Relaxed point defects in Sn5Te6 (R-3m)

Each is one defect in a periodic cell, named by the atoms that it adds and removes. Nearby atoms may have rearranged, and its site needn't be the most stable one. Unless it was free, the lattice is the bulk crystal's, which may come from another functional.

One interstitial H atom (HSn15Te18), relaxed in r2SCAN with the lattice free:
34
Lattice="0 7.6523 -0.0204 -6.6025 -11.4785 0.0306 0 -2.6078 21.6001" pbc="T T T"
Sn -6.599 -3.862 0.01
Sn -4.394 -0.025 0.011
Sn -2.202 3.801 0.001
Te -6.599 -8.946 1.849
Te -4.399 -5.111 1.838
Te -2.197 -1.285 1.828
Sn -6.599 -6.493 3.759
Sn -4.377 -2.601 3.792
Sn -2.219 1.226 3.782
Te -6.599 -11.515 5.529
Te -4.406 -7.682 5.499
Te -2.19 -3.856 5.489
Sn -6.599 -9.301 7.592
Sn -2.286 -1.338 7.648
Sn -4.31 -5.164 7.658
Te -6.599 -6.407 9.225
Te -4.393 -2.669 9.267
Te -2.203 1.157 9.257
H -6.599 -5.288 10.54
Te -4.407 -7.704 12.431
Te -2.189 -3.878 12.421
Te -6.599 -11.506 12.474
Sn -6.599 -8.917 14.034
Sn -4.383 -5.151 13.994
Sn -2.213 -1.325 13.984
Te -2.202 1.214 16.146
Te -6.599 -6.432 16.168
Te -4.395 -2.612 16.156
Sn -6.599 -11.534 17.872
Sn -4.394 -7.715 17.86
Sn -2.202 -3.889 17.85
Te -6.599 -8.991 19.816
Te -4.402 -5.162 19.799
Te -2.194 -1.336 19.789
